Relaxed structures: Fd-3m ZnFe2O4(110) on R-3 Ba2BiSbO6(11-20)

1 cell of ZnFe2O4(110) on 1 of Ba2BiSbO6(11-20), with [1-10] along [1-10-1]; the film is strained by +2.0% and +0.7% in the plane and −1.1% along its normal. The learned potential PET-MAD placed the film on the substrate, for up to three pairs of terminations. DFT then relaxed up to 6 Å on each side of the interface, with the rest of the substrate held and the rest of the film rigid, and the same atoms of each slab alone.

The interface (12 Ba, 6 Bi, 32 Fe, 100 O, 6 Sb and 16 Zn atoms), relaxed in r2SCAN+rVV10:
172
Lattice="6.0145 0 0 -0.1034 8.5416 0 0 0 56" pbc="T T F"
O 5.295 4.296 7.338
O 1.667 0.005 7.406
Bi 3.452 4.273 8.19
Ba 0.333 2.189 8.402
Ba 0.265 6.415 8.443
Sb 3.131 0.03 8.616
O 3.272 2.019 8.553
O 3.193 6.58 8.658
O 4.989 0.059 9.232
O 1.356 4.189 10.141
O 4.432 4.21 10.105
O 2.1 0.081 10.27
O -0.06 6.307 11.273
Bi 0.088 0.001 11.514
Ba 2.999 2.316 11.467
Sb 5.949 4.313 11.472
Ba 2.936 6.304 11.453
O 5.941 2.329 11.704
O 4.415 4.459 12.749
O 1.205 4.488 13.036
O 1.647 8.325 12.994
O 4.451 8.354 13.282
O 3.004 1.977 14.244
Sb 3.007 0 14.532
Ba 5.979 2.129 14.532
Bi 2.956 4.271 14.532
Ba -0.068 6.413 14.532
O 2.907 6.564 14.819
O 1.46 0.188 15.781
O 4.706 4.054 16.027
O 4.264 0.217 16.069
O 1.496 4.083 16.315
O -0.055 6.248 17.277
Bi 0 0 17.565
Ba 2.991 2.142 17.565
Sb -0.052 4.271 17.565
Ba 2.92 6.4 17.565
O 5.966 2.294 17.852
O 4.415 4.459 18.814
O 1.205 4.488 19.102
O 1.647 8.325 19.06
O 4.451 8.354 19.348
O 2.917 1.957 20.366
Ba 0.013 2.074 20.568
Bi 2.946 4.326 20.611
Ba -0.067 6.409 20.605
Sb 2.907 8.514 20.601
O 3.008 6.549 20.863
O 1.498 0.071 21.904
O 4.742 3.937 22.023
O 4.347 0.284 22.051
O 1.5 4.365 22.432
O 5.634 6.234 23.369
Ba 3.101 2.112 23.453
Sb 5.892 4.31 23.586
Bi 5.813 8.461 23.623
O 0.233 2.321 23.755
Ba 2.938 6.273 24.06
O 4.308 4.116 24.784
O 1.102 4.41 25.188
O 4.234 0.219 25.269
O 1.255 0.417 25.381
Fe 0.947 2.471 25.588
Zn 4.12 3.441 26.647
Fe 2.722 0.126 26.661
O 2.509 2.294 26.669
O 2.602 6.707 26.695
Fe 5.626 0.095 26.783
O 5.484 6.736 26.778
O 5.667 2.205 26.87
Zn 1.001 5.586 26.851
Fe 4.041 6.534 28.032
O 4.118 0.092 28.067
O 1.173 0.299 28.063
Fe 1.158 2.244 28.301
O 1.089 4.319 28.32
O 4.094 4.542 28.262
Fe 5.599 4.47 29.645
O 2.683 6.463 29.617
O 5.464 6.466 29.626
Zn 1.063 7.62 29.643
Zn 4.143 1.243 29.655
O 2.549 2.429 29.654
O 5.733 2.419 29.668
Fe 2.596 4.476 29.655
O 1.1 4.275 31.026
O 4.103 4.619 31.027
Fe 1.123 2.31 31.105
Fe 4.079 6.583 31.102
O 4.158 0.006 31.181
O 1.148 0.346 31.181
Fe 2.653 0.176 32.569
Fe 5.66 0.176 32.568
O 2.55 2.138 32.568
O 5.723 2.137 32.568
Zn 4.128 3.361 32.569
Zn 1.075 5.534 32.567
O 2.653 6.755 32.568
O 5.494 6.757 32.569
O 4.159 0.004 33.955
O 1.147 0.348 33.957
Fe 1.123 2.312 34.032
Fe 4.079 6.581 34.034
O 1.099 4.277 34.111
O 4.103 4.617 34.11
Zn 4.134 1.263 35.496
O 2.538 2.486 35.498
O 5.712 2.484 35.498
Fe 2.6 4.447 35.498
Fe 5.609 4.446 35.499
O 2.664 6.407 35.498
O 5.506 6.409 35.498
Zn 1.069 7.632 35.498
O 1.1 4.275 36.885
O 4.103 4.619 36.886
O 4.158 0.006 37.04
O 1.148 0.346 37.04
Fe 1.123 2.31 36.964
Fe 4.079 6.583 36.961
Fe 2.653 0.176 38.428
Fe 5.66 0.176 38.427
O 2.55 2.138 38.427
O 5.723 2.137 38.427
Zn 4.128 3.361 38.428
Zn 1.075 5.534 38.426
O 2.653 6.755 38.427
O 5.494 6.757 38.428
O 4.159 0.004 39.814
O 1.147 0.348 39.816
Fe 1.123 2.312 39.891
Fe 4.079 6.581 39.893
O 1.099 4.277 39.97
O 4.103 4.617 39.969
Zn 4.134 1.263 41.355
O 2.538 2.486 41.357
O 5.712 2.484 41.357
Fe 2.6 4.447 41.357
Fe 5.609 4.446 41.358
O 2.664 6.407 41.357
O 5.506 6.409 41.357
Zn 1.069 7.632 41.357
O 1.1 4.275 42.744
O 4.103 4.619 42.745
Fe 1.123 2.31 42.823
Fe 4.079 6.583 42.82
O 4.158 0.006 42.899
O 1.148 0.346 42.899
Fe 2.667 0.224 44.243
Fe 5.645 0.218 44.242
Zn 4.128 3.255 44.188
O 2.66 6.721 44.229
O 5.483 6.725 44.231
O 2.483 2.176 44.265
O 5.789 2.175 44.273
Zn 1.073 5.496 44.263
O 4.156 0.034 45.563
O 1.145 0.29 45.587
Fe 4.073 6.597 45.596
O 4.098 4.597 45.663
Fe 1.109 2.241 45.923
O 1.092 4.366 45.975
Zn 1.078 7.373 46.767
Fe 2.742 4.329 47.015
Fe 5.454 4.335 47.015
O 2.659 6.375 47.04
O 5.508 6.385 47.044
O 2.587 2.479 47.111
O 5.641 2.487 47.113
Zn 4.126 1.209 47.391
Fe 4.082 6.658 48.343
O 4.092 4.752 48.396
O 4.043 8.362 48.729

The strained slab of Fd-3m ZnFe2O4(110) alone (32 Fe, 64 O and 16 Zn atoms), relaxed in r2SCAN+rVV10:
112
Lattice="6.0145 0 0 -0.1034 8.5416 0 0 0 38.4" pbc="T T F"
O 1.084 4.137 7.456
O 1.135 0.453 7.703
Fe 1.122 2.405 7.668
Zn 1.064 5.467 8.809
Fe 2.501 0.038 9.049
Fe 5.793 0.029 9.049
O 5.723 2.144 9.022
O 2.534 2.159 9.023
O 2.584 6.723 9.019
O 5.54 6.714 9.02
Zn 4.133 3.056 9.406
O 4.146 0.146 10.17
Fe 4.063 6.515 10.204
O 1.14 0.273 10.433
Fe 1.115 2.326 10.494
O 4.097 4.554 10.542
O 1.09 4.343 10.553
Zn 4.127 1.202 11.871
O 2.537 2.428 11.885
O 5.704 2.426 11.886
Fe 2.579 4.501 11.902
Fe 5.618 4.507 11.903
O 2.7 6.474 11.875
O 5.452 6.476 11.88
Zn 1.065 7.563 11.962
Fe 1.117 2.314 13.343
O 1.093 4.279 13.264
O 4.097 4.622 13.265
Fe 4.073 6.587 13.34
O 4.152 0.01 13.419
O 1.142 0.35 13.418
Fe 2.647 0.179 14.807
Fe 5.653 0.179 14.806
O 2.544 2.142 14.806
O 5.716 2.14 14.806
Zn 4.122 3.365 14.807
Zn 1.069 5.538 14.805
O 2.647 6.759 14.806
O 5.487 6.761 14.807
O 4.152 0.008 16.193
O 1.141 0.351 16.195
Fe 1.117 2.316 16.27
O 1.093 4.281 16.349
O 4.097 4.621 16.348
Fe 4.073 6.585 16.272
Zn 4.128 1.267 17.734
O 2.532 2.49 17.736
O 5.706 2.488 17.736
Fe 2.594 4.45 17.736
Fe 5.603 4.45 17.737
O 2.658 6.411 17.736
O 5.5 6.413 17.736
Zn 1.063 7.635 17.736
O 1.093 4.279 19.123
O 4.097 4.622 19.124
Fe 1.117 2.314 19.202
Fe 4.073 6.587 19.199
O 4.152 0.01 19.278
O 1.142 0.35 19.278
Fe 2.647 0.179 20.666
Fe 5.653 0.179 20.665
O 2.544 2.142 20.665
O 5.716 2.14 20.665
Zn 4.122 3.365 20.666
Zn 1.069 5.538 20.664
O 2.647 6.759 20.665
O 5.487 6.761 20.666
O 4.152 0.008 22.052
O 1.141 0.351 22.054
Fe 1.117 2.316 22.129
Fe 4.073 6.585 22.131
O 1.093 4.281 22.208
O 4.097 4.621 22.207
Zn 4.128 1.267 23.593
O 2.532 2.49 23.595
O 5.706 2.488 23.595
Fe 2.594 4.45 23.595
Fe 5.603 4.45 23.596
O 2.658 6.411 23.595
O 5.5 6.413 23.595
Zn 1.063 7.635 23.595
O 1.093 4.279 24.982
O 4.097 4.622 24.983
O 4.152 0.01 25.137
O 1.142 0.35 25.137
Fe 1.117 2.314 25.061
Fe 4.073 6.587 25.058
Zn 4.122 3.259 26.426
Fe 2.661 0.227 26.481
Fe 5.639 0.222 26.48
O 2.477 2.179 26.503
O 5.783 2.179 26.511
Zn 1.067 5.5 26.501
O 2.654 6.725 26.467
O 5.477 6.729 26.469
O 4.15 0.038 27.801
O 1.139 0.294 27.825
Fe 4.067 6.601 27.834
O 4.092 4.601 27.901
Fe 1.103 2.245 28.161
O 1.086 4.37 28.213
Zn 1.072 7.377 29.005
O 2.581 2.483 29.349
Fe 2.736 4.333 29.253
Fe 5.447 4.339 29.253
O 2.653 6.379 29.278
O 5.502 6.389 29.282
O 5.634 2.491 29.351
Zn 4.12 1.212 29.629
O 4.085 4.756 30.634
Fe 4.076 6.662 30.581
O 4.037 8.366 30.967

The interface (12 Ba, 6 Bi, 32 Fe, 100 O, 6 Sb and 16 Zn atoms), relaxed in r2SCAN+rVV10:
172
Lattice="6.0145 0 0 -0.1034 8.5416 0 0 0 56" pbc="T T F"
O 0.68 4.296 7.33
O 4.237 8.514 7.37
Bi 2.514 4.289 8.205
Ba 5.656 2.16 8.302
Ba 5.61 6.386 8.379
O 2.742 2.007 8.511
Sb 2.897 0.021 8.598
O 2.642 6.573 8.662
O 1.027 0.048 9.178
O 4.695 4.133 9.908
O 1.593 4.222 10.187
O 3.909 0.083 10.266
O -0.076 6.296 11.19
Bi 5.972 0.004 11.433
Ba 2.975 2.303 11.419
Sb 5.953 4.305 11.387
Ba 2.892 6.33 11.441
O 0.01 2.326 11.649
O 4.415 4.459 12.665
O 1.647 8.325 12.911
O 1.205 4.488 12.953
O 4.451 8.354 13.198
O 3.004 1.977 14.16
Sb 3.007 0 14.448
Ba 5.979 2.129 14.448
Bi 2.956 4.271 14.448
Ba -0.068 6.413 14.448
O 2.907 6.564 14.736
O 1.46 0.188 15.698
O 4.706 4.054 15.944
O 4.264 0.217 15.986
O 1.496 4.083 16.231
O -0.055 6.248 17.194
Bi 0 0 17.481
Ba 2.991 2.142 17.481
Sb -0.052 4.271 17.481
Ba 2.92 6.4 17.481
O 5.966 2.294 17.769
O 4.415 4.459 18.731
O 1.205 4.488 19.019
O 1.647 8.325 18.977
O 4.451 8.354 19.264
O 2.918 1.986 20.201
Ba -0.071 6.363 20.418
Sb 2.994 0.007 20.509
Ba 5.961 2.148 20.47
Bi 2.931 4.311 20.584
O 2.922 6.587 20.807
O 1.411 0.181 21.751
O 4.212 0.357 22.029
O 4.597 3.819 22.135
O 1.33 4.07 22.159
O 5.695 6.165 23.178
Bi 5.837 8.352 23.317
Sb 5.93 4.245 23.53
Ba 2.947 2.225 23.604
O 0.162 2.258 23.869
Ba 3.023 6.578 24.368
O 4.437 4.252 24.882
O 1.29 4.535 24.934
O 4.379 0.499 25.201
O 1.101 8.526 25.3
Fe 0.057 1.496 25.618
O 1.751 2.325 26.665
Zn 3.356 1.154 26.756
Fe 1.812 4.357 26.759
Fe 4.867 4.379 26.752
O 2.049 6.286 26.823
O 4.853 6.322 26.756
Zn 0.443 7.403 26.808
O 5.029 2.411 26.927
O 3.381 4.371 27.988
O 0.396 4.285 28.057
Fe 3.456 6.532 28.072
O 0.456 0.191 28.302
Fe 0.484 2.255 28.259
O 3.352 8.532 28.308
O 1.865 2.114 29.649
Zn 3.468 3.28 29.648
O 4.79 6.596 29.634
Fe 1.96 0.039 29.667
Fe 4.972 0.08 29.654
O 5.068 2.105 29.682
Zn 0.403 5.465 29.68
O 2.011 6.596 29.656
O 0.475 0.25 31.032
O 3.382 8.448 31.034
Fe 0.451 2.215 31.111
Fe 3.407 6.484 31.108
O 0.427 4.179 31.187
O 3.431 4.519 31.187
Zn 3.461 1.164 32.575
O 1.866 2.388 32.574
O 5.039 2.387 32.575
Fe 1.929 4.349 32.575
Fe 4.936 4.349 32.575
O 1.992 6.309 32.575
O 4.832 6.312 32.574
Zn 0.396 7.533 32.573
Fe 0.451 2.213 34.038
O 0.427 4.177 33.963
O 3.43 4.521 33.961
Fe 3.407 6.485 34.04
O 0.476 0.248 34.117
O 3.382 8.449 34.116
Fe 1.98 0.079 35.505
Fe 4.988 0.078 35.504
O 1.877 2.041 35.504
O 5.051 2.039 35.504
Zn 3.455 3.262 35.503
Zn 0.402 5.435 35.504
O 1.98 6.658 35.504
O 4.822 6.659 35.504
O 0.475 0.25 36.891
O 3.382 8.448 36.892
Fe 0.451 2.215 36.97
O 0.427 4.179 37.046
O 3.431 4.519 37.047
Fe 3.407 6.484 36.967
Zn 3.461 1.164 38.434
O 1.866 2.388 38.433
O 5.039 2.387 38.434
Fe 1.929 4.349 38.434
Fe 4.936 4.349 38.434
O 1.992 6.309 38.434
O 4.832 6.312 38.433
Zn 0.396 7.533 38.432
O 0.427 4.177 39.822
O 3.43 4.521 39.82
Fe 0.451 2.213 39.897
Fe 3.407 6.485 39.899
O 0.476 0.248 39.976
O 3.382 8.449 39.975
Fe 1.98 0.079 41.364
Fe 4.988 0.078 41.363
O 1.877 2.041 41.363
O 5.051 2.039 41.363
Zn 3.455 3.262 41.362
Zn 0.402 5.435 41.363
O 1.98 6.658 41.363
O 4.822 6.659 41.363
O 0.475 0.25 42.75
Fe 0.451 2.215 42.829
Fe 3.407 6.484 42.826
O 3.382 8.448 42.752
O 0.427 4.179 42.905
O 3.431 4.519 42.905
Zn 3.461 1.27 44.194
Fe 1.944 4.307 44.249
Fe 4.922 4.301 44.249
O 2.003 6.341 44.237
O 4.825 6.346 44.235
O 5.106 2.349 44.271
O 1.8 2.35 44.279
Zn 0.398 7.57 44.269
O 0.43 4.235 45.593
O 3.433 4.49 45.569
Fe 3.412 6.469 45.602
O 3.388 8.469 45.669
Fe 0.465 2.284 45.929
O 0.483 0.159 45.981
Zn 0.393 5.694 46.773
Fe 2.135 0.19 47.021
Fe 4.847 0.196 47.021
O 4.827 6.691 47.046
O 1.948 2.038 47.119
O 5.002 2.046 47.117
O 1.978 6.682 47.05
Zn 3.463 3.316 47.397
Fe 3.403 6.409 48.35
O 3.394 8.315 48.403
O 3.443 4.704 48.735
